Relaxed structures from a DFT study of Al on Zr's site in a stack of monoclinic ZrO2(010) between TiN(001) electrodes

They can include metastable forms and reference structures, such as a clean host or a free molecule. Learned potentials proposed many of the starting structures, and made any amorphous part.

A periodic cell (AlN60O112Ti60Zr55, net moment 0.7 μB), relaxed in r2SCAN:
288
Lattice="10.6607 0 0 3.6445 10.1684 0 0.1102 0.0105 29.9772" pbc="T T T"
Ti 9.612 1.463 0.024
Ti 5.564 2.366 0.022
Ti 1.371 3.199 0
N 5.857 4.403 0.048
Ti 3.781 4.837 0.043
Ti 10.261 5.699 0.026
N 8.213 6.087 0.005
Ti 6.168 6.491 0.043
Ti 4.464 8.963 0.037
Ti 3.152 0.592 0.079
N 7.586 1.883 0.071
Ti 7.896 3.986 0.102
N 12.345 5.233 0.054
Ti 12.644 7.259 0.079
N 10.606 7.77 0.067
Ti 8.536 8.136 0.075
N 6.464 8.634 0.064
Ti 10.868 9.939 0.1
Ti 5.209 0.161 2.112
N 3.132 0.59 2.099
Ti 1.06 0.999 2.074
N 9.658 1.429 2.098
N 5.517 2.285 2.111
Ti 3.439 2.726 2.108
N 1.383 3.117 2.088
Ti 9.988 3.533 2.066
N 7.916 3.973 2.113
N 3.763 4.821 2.114
Ti 12.348 5.233 2.139
N 10.285 5.658 2.121
N 6.152 6.511 2.116
Ti 4.084 6.926 2.136
N 12.674 7.353 2.128
Ti 10.612 7.767 2.145
N 8.538 8.209 2.132
Ti 6.462 8.631 2.137
N 4.394 9.05 2.095
Ti 12.979 9.485 2.068
N 10.919 9.9 2.148
Ti 7.596 1.859 2.155
Ti 5.833 4.394 2.15
Ti 8.22 6.098 2.157
N 5.203 0.16 4.22
Ti 3.127 0.587 4.19
N 1.065 1.005 4.199
Ti 9.665 1.424 4.219
N 7.591 1.85 4.242
Ti 5.518 2.279 4.229
N 3.45 2.699 4.206
Ti 1.37 3.122 4.234
N 9.976 3.541 4.233
Ti 7.921 3.96 4.24
N 5.839 4.39 4.238
Ti 3.764 4.812 4.222
N 12.357 5.237 4.245
N 8.223 6.084 4.237
Ti 6.155 6.505 4.232
N 4.084 6.935 4.217
Ti 12.668 7.367 4.234
Ti 8.542 8.208 4.234
N 6.467 8.633 4.226
Ti 4.383 9.067 4.217
N 12.989 9.478 4.231
Ti 10.937 9.895 4.243
Ti 10.294 5.649 4.25
N 10.605 7.78 4.256
Ti 5.196 0.167 6.312
N 3.132 0.579 6.326
Ti 1.066 1.015 6.319
Ti 7.583 1.825 6.331
Ti 3.453 2.674 6.299
N 1.383 3.121 6.337
N 7.907 3.954 6.334
Ti 5.84 4.391 6.349
N 3.772 4.815 6.311
Ti 8.231 6.078 6.32
N 6.157 6.515 6.321
Ti 4.081 6.949 6.293
N 12.677 7.363 6.343
N 8.533 8.205 6.341
Ti 6.473 8.633 6.318
N 4.401 9.063 6.324
N 10.919 9.895 6.345
N 9.659 1.425 6.354
N 5.52 2.268 6.356
Ti 9.97 3.54 6.406
Ti 12.368 5.244 6.376
N 10.292 5.658 6.353
Ti 10.6 7.78 6.385
Ti 12.998 9.479 6.389
N 5.196 0.152 8.411
N 1.062 1.031 8.423
Ti 9.653 1.429 8.423
Ti 5.475 2.213 8.445
N 3.453 2.687 8.394
Ti 1.447 3.064 8.391
Ti 7.877 3.924 8.383
Ti 3.813 4.819 8.354
Ti 10.225 5.646 8.399
N 8.232 6.065 8.393
Ti 6.161 6.541 8.383
N 4.095 6.946 8.366
Ti 12.764 7.392 8.395
Ti 8.47 8.238 8.393
Ti 4.461 9.045 8.383
Ti 10.867 9.938 8.389
Ti 3.146 0.601 8.451
N 7.567 1.811 8.475
N 5.847 4.389 8.477
N 12.387 5.263 8.51
N 10.586 7.771 8.523
N 6.47 8.628 8.509
N 9.957 3.545 8.614
N 13.026 9.487 8.577
O 3.006 0.467 10.418
O 3.863 4.809 10.416
O 6.219 6.527 10.419
O 4.479 9.031 10.445
O 1.343 3.251 10.484
O 7.811 3.696 10.538
O 11.048 9.767 10.483
O 5.583 2.383 10.606
O 12.605 7.456 10.638
O 8.429 8.207 10.568
O 9.462 1.462 10.665
Zr 5.853 4.558 10.704
Zr 2.003 5.338 10.71
O 10.459 5.614 10.676
Zr 10.351 7.774 10.7
Zr 9.79 3.629 10.874
Zr 13.261 9.491 10.884
Zr 6.422 8.496 11.023
Zr 7.203 1.5 11.288
Zr 1.804 1.523 11.559
O 0.516 0.341 12.649
O 10.825 3.023 12.664
O 5.516 4.712 12.742
O 6.042 0.498 12.786
O 8.412 5.077 12.845
O 2.435 5.282 12.777
O 5.361 7.566 12.771
O 10.571 7.618 12.778
O 6.817 9.772 12.759
O 12.32 9.901 12.762
O 2.844 2.364 13.014
O 8.016 2.412 13.01
Zr 9.754 1.381 13.743
Zr 4.179 6.086 13.733
Zr 4.429 1.163 13.791
Zr 9.459 6.307 13.941
Zr 1.495 3.851 14.137
Zr 6.98 4.049 14.08
Zr 10.852 9.28 14.113
Zr 5.521 9.072 14.203
O 5.006 2.857 14.723
O 3.815 7.896 14.777
O 9.08 8.11 14.759
O 10.871 5.35 15.034
O 10.353 2.81 15.108
O 2.87 5.222 15.249
O 5.482 5.339 15.23
O 0.68 0.242 15.316
O 3.355 0.263 15.288
O 8.677 0.336 15.305
O 6.006 0.301 15.406
O 8.127 5.362 15.361
O 2.277 2.809 15.626
O 6.503 7.97 15.64
O 11.818 8.014 15.555
O 7.515 2.882 15.7
Zr 4.049 3.837 16.293
Zr 13.596 9.05 16.275
Zr 9.238 3.816 16.443
Zr 8.273 9.083 16.384
Zr 11.943 6.296 16.747
Zr 2 1.133 16.83
Zr 6.608 6.236 16.778
Zr 7.358 1.085 16.911
O 2.97 7.328 17.402
O 8.301 7.325 17.436
O 3.828 2.17 17.494
O 9.081 2.164 17.591
O 10.51 4.901 17.715
O 5.167 4.845 17.795
O 4.207 9.909 17.826
O 7.837 4.842 17.948
O 2.503 4.855 17.883
O 6.904 9.937 17.941
O 9.581 9.864 17.898
O 1.084 2.248 18.213
O 5.635 7.292 18.246
O 10.972 7.355 18.204
O 12.141 9.902 18.179
O 6.429 2.264 18.251
Zr 3.895 6.228 18.886
Zr 9.271 6.243 18.904
Zr 4.79 1.14 19.011
Zr 10.033 1.096 19.052
Zr 11.876 3.974 19.346
Al 10.835 8.905 19.278
Zr 6.526 3.992 19.402
Zr 5.692 9.012 19.379
O 9.315 7.969 20.026
O 4.814 2.893 20.108
O 10.131 2.924 20.058
O 3.951 7.952 20.054
O 6.317 0.177 20.428
O 0.912 0.251 20.444
O 2.614 5.415 20.414
O 7.962 5.4 20.447
O 10.635 5.387 20.389
O 3.576 0.272 20.543
O 5.283 5.383 20.48
O 11.867 8.126 20.727
O 9.007 0.495 20.785
O 2.165 2.888 20.77
O 6.68 7.993 20.832
O 7.436 2.907 20.854
Zr 3.831 4.016 21.502
Zr 9.181 3.957 21.499
Zr 8.452 9.009 21.5
Zr 13.662 9.024 21.46
Zr 11.834 6.368 21.878
Zr 2.112 1.162 21.987
Zr 7.41 1.203 22.028
Zr 6.572 6.288 21.978
O 3.754 2.364 22.688
O 2.78 7.426 22.706
O 9.058 2.377 22.788
O 8.245 7.387 22.813
O 10.476 4.881 22.897
O 2.447 4.896 23.046
O 5.122 4.884 23.043
O 4.206 9.978 22.962
O 9.51 10.102 22.978
O 7.752 4.889 23.083
O 1.016 2.32 23.266
O 5.422 7.408 23.253
O 10.816 7.371 23.393
O 6.853 10.175 23.416
O 6.412 2.378 23.522
O 12.102 10.172 23.567
Zr 10.133 1.239 24.116
Zr 9.252 6.009 24.091
Zr 3.808 6.258 24.104
Zr 4.734 1.436 24.212
Zr 5.497 8.998 24.535
Zr 10.603 9.065 24.529
Zr 12.042 3.868 24.565
Zr 6.361 4.225 24.66
O 2.688 2.691 25.511
O 10.255 2.66 25.535
O 10.634 5.032 25.531
O 4.002 7.825 25.474
O 5.631 0.096 25.612
O 0.844 0.315 25.579
O 5.156 2.897 25.63
O 5.153 5.57 25.587
O 2.38 5.706 25.58
O 9.635 7.415 25.644
O 7.923 5.261 25.651
O 6.877 8.306 25.774
O 11.949 8.676 25.98
Zr 11.493 6.659 26.532
Zr 7.799 7.014 26.869
Zr 4.302 6.755 27.247
Zr 3.767 3.005 27.288
Zr 10.168 3.642 27.385
Zr 1.29 0.854 27.534
Zr 5.409 0.18 27.702
O 3.322 0.85 27.724
Zr 12.881 9.451 27.758
O 9.896 1.332 27.852
O 1.469 3.003 27.863
O 3.848 4.875 27.948
O 10.381 5.644 27.933
O 12.93 7.301 27.931
O 4.375 9.036 27.919
O 5.531 2.216 28.021
O 6.181 6.594 27.971
O 8.68 8.347 28.038
O 11.006 10.064 28.031
N 10.07 3.562 29.834
N 1.197 0.977 29.871
N 3.555 2.745 29.926
N 4.198 6.933 29.941
N 13.067 9.472 29.916
N 5.3 0.182 29.961

A periodic cell (AlN60O112Ti60Zr55, net moment 0.7 μB), relaxed in r2SCAN:
288
Lattice="10.6607 0 0 3.6445 10.1684 0 0.1102 0.0105 29.9772" pbc="T T T"
Ti 9.605 1.472 0.027
Ti 5.555 2.374 0.027
Ti 1.364 3.205 0.003
Ti 3.773 4.843 0.048
Ti 10.252 5.706 0.029
N 8.205 6.096 0.007
Ti 6.16 6.499 0.049
Ti 4.456 8.973 0.042
Ti 3.144 0.601 0.083
N 7.578 1.891 0.075
Ti 7.887 3.993 0.106
N 5.849 4.411 0.052
N 12.336 5.241 0.055
Ti 12.636 7.265 0.084
N 10.598 7.778 0.071
Ti 8.527 8.145 0.079
N 6.457 8.642 0.069
Ti 10.861 9.948 0.104
Ti 5.201 0.17 2.117
N 3.123 0.6 2.105
Ti 1.051 1.008 2.077
N 9.649 1.438 2.103
N 5.508 2.295 2.117
Ti 3.429 2.735 2.112
N 1.374 3.126 2.093
Ti 9.98 3.541 2.074
N 7.907 3.983 2.117
N 3.754 4.83 2.119
Ti 12.339 5.242 2.141
N 10.276 5.668 2.123
N 6.143 6.52 2.12
Ti 4.075 6.935 2.141
N 12.665 7.362 2.133
Ti 10.604 7.777 2.149
N 8.528 8.218 2.136
Ti 6.452 8.641 2.142
N 4.386 9.06 2.1
Ti 12.97 9.495 2.072
Ti 7.587 1.868 2.159
Ti 5.823 4.402 2.155
Ti 8.211 6.108 2.159
N 10.91 9.91 2.153
N 5.192 0.171 4.226
Ti 3.115 0.599 4.198
N 1.054 1.016 4.207
Ti 9.655 1.434 4.228
N 7.58 1.861 4.247
Ti 5.507 2.289 4.235
N 3.439 2.71 4.214
Ti 1.359 3.131 4.238
N 9.965 3.552 4.232
Ti 7.908 3.972 4.244
N 5.827 4.4 4.242
Ti 3.755 4.82 4.225
N 12.346 5.248 4.249
N 8.212 6.095 4.24
Ti 6.146 6.516 4.236
N 4.074 6.945 4.222
Ti 12.658 7.379 4.238
Ti 8.532 8.219 4.239
N 6.457 8.644 4.231
Ti 4.373 9.081 4.223
N 12.979 9.489 4.237
Ti 10.927 9.905 4.25
Ti 10.281 5.662 4.255
N 10.594 7.791 4.259
Ti 5.184 0.18 6.32
N 3.119 0.592 6.336
Ti 1.053 1.031 6.332
Ti 7.573 1.836 6.339
Ti 3.437 2.687 6.31
N 1.369 3.135 6.342
N 7.894 3.966 6.34
N 3.758 4.826 6.314
Ti 8.218 6.089 6.325
N 6.145 6.526 6.325
Ti 4.069 6.96 6.297
N 12.666 7.377 6.346
N 8.521 8.217 6.345
Ti 6.46 8.646 6.325
N 4.39 9.076 6.33
N 10.908 9.908 6.349
N 9.648 1.439 6.364
N 5.507 2.279 6.362
Ti 9.957 3.551 6.392
Ti 5.823 4.402 6.354
Ti 12.359 5.257 6.382
N 10.28 5.67 6.357
Ti 10.59 7.796 6.386
Ti 12.989 9.492 6.396
N 5.184 0.164 8.42
N 1.048 1.049 8.442
Ti 9.646 1.472 8.437
Ti 5.461 2.223 8.447
N 3.434 2.703 8.407
Ti 1.405 3.098 8.399
Ti 7.879 3.931 8.389
Ti 3.791 4.827 8.358
Ti 10.214 5.641 8.399
N 8.221 6.075 8.394
Ti 6.149 6.553 8.386
N 4.084 6.957 8.371
Ti 12.753 7.401 8.399
Ti 8.457 8.25 8.395
Ti 4.453 9.054 8.388
Ti 10.856 9.954 8.391
Ti 3.131 0.617 8.46
N 7.554 1.823 8.491
N 5.835 4.398 8.475
N 12.372 5.28 8.512
N 10.575 7.783 8.528
N 6.46 8.64 8.514
N 9.937 3.565 8.61
N 13.016 9.504 8.582
O 2.99 0.474 10.444
O 3.841 4.81 10.428
O 6.216 6.53 10.422
O 4.471 9.029 10.446
O 1.268 3.308 10.504
O 7.783 3.694 10.54
O 11.048 9.784 10.489
O 5.566 2.386 10.615
O 12.595 7.472 10.636
O 8.422 8.212 10.565
O 9.473 1.499 10.684
Zr 5.824 4.562 10.684
Zr 1.983 5.359 10.709
O 10.442 5.634 10.671
Zr 10.344 7.798 10.693
Zr 13.259 9.504 10.871
Zr 6.417 8.499 11.03
Zr 9.715 3.714 11.07
Zr 7.208 1.519 11.262
Zr 1.761 1.571 11.509
O 0.571 0.338 12.656
O 10.846 2.997 12.708
O 5.595 4.731 12.742
O 6.08 0.506 12.79
O 8.629 4.969 12.775
O 2.453 5.273 12.785
O 5.348 7.561 12.763
O 10.598 7.616 12.773
O 6.901 9.684 12.783
O 12.365 9.881 12.778
O 2.85 2.337 12.982
O 8.066 2.409 12.986
Zr 4.207 6.075 13.737
Zr 4.435 1.141 13.758
Zr 9.805 1.339 13.766
Zr 9.527 6.29 13.937
Zr 1.537 3.837 14.145
Zr 7.018 3.997 14.066
Zr 10.877 9.275 14.115
Zr 5.547 9.061 14.197
O 5.039 2.845 14.686
O 3.851 7.873 14.798
O 9.122 8.085 14.768
O 10.911 5.34 15.042
O 10.383 2.794 15.132
O 5.505 5.315 15.234
O 0.693 0.233 15.306
O 3.376 0.256 15.282
O 8.698 0.322 15.315
O 2.903 5.202 15.255
O 8.144 5.339 15.295
O 6.029 0.285 15.408
O 2.322 2.786 15.615
O 6.533 7.956 15.63
O 11.848 7.998 15.555
O 7.53 2.861 15.694
Zr 4.09 3.816 16.282
Zr 13.619 9.03 16.279
Zr 9.257 3.799 16.445
Zr 8.296 9.07 16.374
Zr 2.025 1.12 16.83
Zr 6.627 6.224 16.769
Zr 11.967 6.285 16.758
Zr 7.376 1.062 16.918
O 2.989 7.316 17.413
O 8.325 7.305 17.422
O 3.855 2.154 17.489
O 9.096 2.152 17.593
O 10.526 4.887 17.714
O 5.188 4.828 17.794
O 4.229 9.897 17.822
O 2.522 4.842 17.885
O 7.853 4.83 17.928
O 9.6 9.847 17.899
O 6.923 9.922 17.937
O 1.106 2.237 18.21
O 6.448 2.25 18.249
O 5.655 7.277 18.236
O 10.99 7.342 18.206
O 12.161 9.888 18.184
Zr 3.917 6.208 18.888
Zr 9.287 6.23 18.901
Zr 4.808 1.126 19.013
Zr 10.053 1.084 19.054
Zr 11.895 3.962 19.348
Al 10.851 8.894 19.281
Zr 6.544 3.979 19.399
Zr 5.71 8.997 19.376
O 9.329 7.956 20.024
O 4.832 2.881 20.107
O 10.148 2.912 20.057
O 3.973 7.937 20.052
O 0.93 0.238 20.439
O 6.335 0.164 20.427
O 2.631 5.403 20.415
O 7.978 5.385 20.437
O 10.651 5.374 20.39
O 3.592 0.259 20.542
O 5.301 5.369 20.479
O 11.883 8.114 20.728
O 9.026 0.483 20.787
O 2.182 2.875 20.768
O 6.697 7.979 20.828
O 7.452 2.895 20.852
Zr 9.196 3.946 21.499
Zr 3.847 4.004 21.504
Zr 8.467 8.997 21.499
Zr 13.68 9.01 21.458
Zr 11.847 6.358 21.882
Zr 2.125 1.151 21.989
Zr 7.426 1.192 22.031
Zr 6.584 6.277 21.979
O 3.766 2.353 22.688
O 2.794 7.416 22.706
O 9.072 2.367 22.787
O 8.258 7.376 22.811
O 10.487 4.872 22.9
O 2.459 4.886 23.046
O 5.133 4.874 23.043
O 4.219 9.967 22.96
O 9.522 10.093 22.977
O 7.763 4.88 23.083
O 1.029 2.31 23.265
O 5.436 7.398 23.252
O 10.829 7.362 23.397
O 6.866 10.165 23.416
O 6.426 2.369 23.524
O 12.113 10.165 23.572
Zr 10.147 1.227 24.116
Zr 9.261 6 24.094
Zr 3.818 6.248 24.107
Zr 4.747 1.426 24.213
Zr 5.513 8.987 24.538
Zr 10.61 9.057 24.532
Zr 12.047 3.862 24.565
Zr 6.369 4.216 24.663
O 2.691 2.691 25.515
O 10.264 2.652 25.534
O 10.64 5.025 25.535
O 4.013 7.819 25.472
O 5.634 0.088 25.613
O 0.861 0.31 25.576
O 5.16 2.889 25.629
O 5.158 5.559 25.59
O 2.384 5.705 25.579
O 9.641 7.409 25.645
O 7.932 5.249 25.655
O 6.89 8.283 25.771
O 11.952 8.673 25.985
Zr 11.499 6.657 26.536
Zr 7.81 7 26.881
Zr 3.765 3.01 27.29
Zr 4.303 6.758 27.251
Zr 10.164 3.645 27.383
Zr 1.285 0.86 27.533
Zr 5.404 0.185 27.707
O 3.317 0.856 27.727
Zr 12.875 9.454 27.768
O 9.891 1.338 27.852
O 1.464 3.009 27.865
O 10.367 5.65 27.931
O 12.929 7.303 27.935
O 4.37 9.041 27.921
O 5.526 2.223 28.024
O 3.844 4.881 27.951
O 6.18 6.599 27.974
O 8.675 8.353 28.041
O 11.001 10.07 28.033
N 10.061 3.57 29.837
N 1.189 0.985 29.873
N 3.547 2.753 29.929
N 4.191 6.941 29.946
N 13.06 9.48 29.921
N 5.293 0.19 29.965

A periodic cell (AlN60O112Ti60Zr55, net moment 0.7 μB), relaxed in r2SCAN:
288
Lattice="10.6607 0 0 3.6445 10.1684 0 0.1102 0.0105 29.9772" pbc="T T T"
Ti 9.606 1.471 0.027
Ti 5.555 2.373 0.027
Ti 1.364 3.205 0.004
Ti 3.774 4.843 0.048
Ti 10.253 5.706 0.029
N 8.206 6.095 0.007
Ti 6.161 6.499 0.048
Ti 4.457 8.972 0.042
Ti 3.145 0.6 0.083
N 7.579 1.89 0.075
Ti 7.887 3.993 0.106
N 5.85 4.41 0.052
N 12.337 5.241 0.055
Ti 12.637 7.264 0.084
N 10.598 7.777 0.071
Ti 8.528 8.144 0.079
N 6.457 8.642 0.069
Ti 10.862 9.947 0.104
Ti 5.201 0.169 2.117
N 3.124 0.599 2.105
Ti 1.051 1.008 2.077
N 9.65 1.437 2.103
N 5.508 2.294 2.117
Ti 3.43 2.734 2.112
N 1.375 3.125 2.093
Ti 9.98 3.541 2.074
N 7.907 3.982 2.117
N 3.754 4.829 2.119
Ti 12.34 5.242 2.141
N 10.276 5.667 2.123
N 6.144 6.519 2.12
Ti 4.076 6.934 2.142
N 12.666 7.361 2.133
Ti 10.604 7.776 2.149
N 8.529 8.218 2.137
Ti 6.453 8.64 2.142
N 4.386 9.059 2.1
Ti 12.971 9.494 2.072
Ti 7.587 1.867 2.159
Ti 5.824 4.402 2.155
Ti 8.212 6.108 2.159
N 10.911 9.909 2.153
N 5.193 0.17 4.226
Ti 3.116 0.599 4.198
N 1.055 1.016 4.207
Ti 9.656 1.434 4.228
N 7.581 1.86 4.248
Ti 5.508 2.288 4.235
N 3.44 2.709 4.214
Ti 1.36 3.131 4.238
N 9.966 3.551 4.232
Ti 7.909 3.971 4.244
N 5.828 4.4 4.243
Ti 3.756 4.82 4.226
N 12.347 5.247 4.25
N 8.213 6.095 4.241
Ti 6.146 6.515 4.236
N 4.075 6.944 4.222
Ti 12.658 7.378 4.238
Ti 8.533 8.218 4.24
N 6.457 8.643 4.232
Ti 4.374 9.08 4.223
N 12.98 9.489 4.237
Ti 10.928 9.904 4.25
Ti 10.282 5.661 4.256
N 10.595 7.791 4.26
Ti 5.185 0.179 6.32
N 3.12 0.591 6.336
Ti 1.054 1.03 6.332
Ti 7.574 1.836 6.34
Ti 3.438 2.686 6.31
N 1.369 3.135 6.342
N 7.894 3.966 6.34
N 3.759 4.825 6.315
Ti 8.218 6.088 6.325
N 6.146 6.525 6.325
Ti 4.07 6.959 6.298
N 12.666 7.376 6.347
N 8.522 8.216 6.346
Ti 6.461 8.645 6.326
N 4.391 9.076 6.331
N 10.909 9.908 6.35
N 9.648 1.438 6.364
N 5.507 2.279 6.362
Ti 9.958 3.551 6.392
Ti 5.824 4.401 6.354
Ti 12.36 5.256 6.383
N 10.28 5.67 6.357
Ti 10.591 7.795 6.387
Ti 12.989 9.491 6.397
N 5.184 0.164 8.421
N 1.049 1.048 8.442
Ti 9.647 1.471 8.438
Ti 5.462 2.223 8.447
N 3.435 2.702 8.408
Ti 1.405 3.098 8.399
Ti 7.88 3.93 8.389
Ti 3.792 4.826 8.358
Ti 10.214 5.64 8.399
N 8.221 6.074 8.395
Ti 6.15 6.553 8.387
N 4.084 6.956 8.372
Ti 12.754 7.401 8.399
Ti 8.458 8.249 8.395
Ti 4.454 9.053 8.389
Ti 10.857 9.953 8.391
Ti 3.132 0.617 8.461
N 7.554 1.822 8.492
N 5.836 4.397 8.476
N 12.373 5.279 8.512
N 10.576 7.783 8.528
N 6.461 8.639 8.515
N 9.938 3.564 8.61
N 13.017 9.504 8.582
O 2.99 0.474 10.445
O 3.842 4.81 10.429
O 6.217 6.529 10.422
O 4.471 9.029 10.447
O 1.268 3.308 10.505
O 7.784 3.693 10.54
O 11.048 9.783 10.489
O 5.567 2.385 10.614
O 12.596 7.471 10.637
O 8.423 8.211 10.566
O 9.475 1.499 10.684
Zr 5.824 4.561 10.685
Zr 1.984 5.358 10.709
O 10.443 5.633 10.67
Zr 10.345 7.797 10.694
Zr 13.259 9.503 10.871
Zr 6.418 8.499 11.031
Zr 9.715 3.714 11.073
Zr 7.208 1.518 11.263
Zr 1.761 1.57 11.509
O 0.573 0.337 12.658
O 10.847 2.995 12.709
O 5.596 4.73 12.743
O 6.08 0.506 12.79
O 8.632 4.969 12.775
O 2.454 5.273 12.786
O 5.348 7.561 12.763
O 10.6 7.615 12.774
O 6.903 9.684 12.784
O 12.366 9.881 12.778
O 2.851 2.337 12.981
O 8.068 2.41 12.986
Zr 4.208 6.075 13.738
Zr 4.436 1.141 13.758
Zr 9.807 1.338 13.768
Zr 9.528 6.29 13.938
Zr 1.539 3.837 14.146
Zr 7.018 3.996 14.067
Zr 10.878 9.274 14.116
Zr 5.548 9.06 14.198
O 5.04 2.844 14.688
O 3.852 7.872 14.799
O 9.122 8.086 14.767
O 10.912 5.34 15.043
O 10.384 2.794 15.133
O 5.506 5.314 15.235
O 0.694 0.233 15.307
O 3.377 0.256 15.283
O 8.699 0.321 15.316
O 2.904 5.201 15.255
O 8.144 5.338 15.295
O 6.031 0.284 15.409
O 2.323 2.785 15.616
O 6.534 7.956 15.63
O 11.849 7.998 15.555
O 7.531 2.86 15.695
Zr 4.091 3.815 16.282
Zr 13.62 9.029 16.28
Zr 9.257 3.798 16.445
Zr 8.297 9.07 16.374
Zr 2.026 1.119 16.83
Zr 6.628 6.224 16.77
Zr 11.968 6.284 16.759
Zr 7.376 1.061 16.919
O 2.989 7.316 17.414
O 8.326 7.305 17.423
O 3.855 2.154 17.491
O 9.096 2.152 17.594
O 10.527 4.887 17.714
O 5.188 4.828 17.795
O 4.23 9.896 17.823
O 2.522 4.841 17.886
O 7.854 4.83 17.928
O 9.6 9.847 17.899
O 6.924 9.922 17.937
O 1.106 2.237 18.209
O 6.448 2.25 18.249
O 5.656 7.277 18.236
O 10.992 7.341 18.207
O 12.161 9.888 18.186
Zr 3.917 6.208 18.888
Zr 9.288 6.23 18.901
Zr 4.809 1.126 19.013
Zr 10.054 1.084 19.054
Zr 11.895 3.962 19.348
Al 10.853 8.892 19.284
Zr 6.545 3.978 19.399
Zr 5.711 8.997 19.376
O 9.331 7.955 20.025
O 4.834 2.88 20.107
O 10.15 2.911 20.058
O 3.974 7.936 20.053
O 0.931 0.237 20.44
O 6.337 0.162 20.427
O 2.632 5.402 20.416
O 7.979 5.384 20.438
O 10.652 5.374 20.39
O 3.594 0.258 20.542
O 5.302 5.368 20.479
O 11.885 8.114 20.728
O 9.028 0.483 20.787
O 2.183 2.874 20.768
O 6.699 7.978 20.828
O 7.454 2.894 20.851
Zr 9.197 3.945 21.499
Zr 3.847 4.003 21.504
Zr 8.468 8.996 21.5
Zr 13.682 9.01 21.458
Zr 11.847 6.358 21.882
Zr 2.126 1.15 21.989
Zr 7.427 1.192 22.03
Zr 6.585 6.277 21.979
O 3.767 2.353 22.688
O 2.792 7.417 22.708
O 9.073 2.367 22.787
O 8.256 7.377 22.812
O 10.487 4.872 22.899
O 2.46 4.886 23.045
O 5.134 4.874 23.043
O 4.22 9.967 22.96
O 9.523 10.093 22.977
O 7.764 4.88 23.082
O 1.029 2.31 23.265
O 5.435 7.398 23.25
O 10.826 7.363 23.393
O 6.867 10.164 23.416
O 6.427 2.368 23.523
O 12.114 10.166 23.572
Zr 10.148 1.227 24.117
Zr 9.261 6 24.094
Zr 3.819 6.248 24.106
Zr 4.749 1.424 24.211
Zr 5.514 8.986 24.538
Zr 10.611 9.057 24.532
Zr 12.047 3.862 24.564
Zr 6.37 4.215 24.663
O 2.689 2.693 25.517
O 10.264 2.652 25.534
O 10.64 5.026 25.535
O 4.014 7.819 25.472
O 5.636 0.088 25.613
O 0.862 0.309 25.576
O 5.159 2.887 25.627
O 5.158 5.559 25.589
O 2.384 5.706 25.579
O 9.642 7.408 25.645
O 7.932 5.248 25.655
O 6.891 8.282 25.771
O 11.954 8.673 25.984
Zr 11.499 6.656 26.536
Zr 7.811 7 26.881
Zr 3.766 3.009 27.289
Zr 4.303 6.758 27.25
Zr 10.164 3.644 27.383
Zr 1.286 0.859 27.533
Zr 5.405 0.184 27.706
O 3.317 0.855 27.726
Zr 12.876 9.454 27.767
O 9.891 1.337 27.851
O 1.464 3.009 27.866
O 10.366 5.65 27.931
O 12.93 7.302 27.935
O 4.37 9.041 27.921
O 5.527 2.222 28.024
O 3.845 4.88 27.951
O 6.18 6.598 27.974
O 8.675 8.352 28.041
O 11.001 10.069 28.033
N 10.062 3.569 29.837
N 1.189 0.984 29.874
N 3.548 2.752 29.929
N 4.192 6.94 29.946
N 13.061 9.479 29.921
N 5.294 0.189 29.965
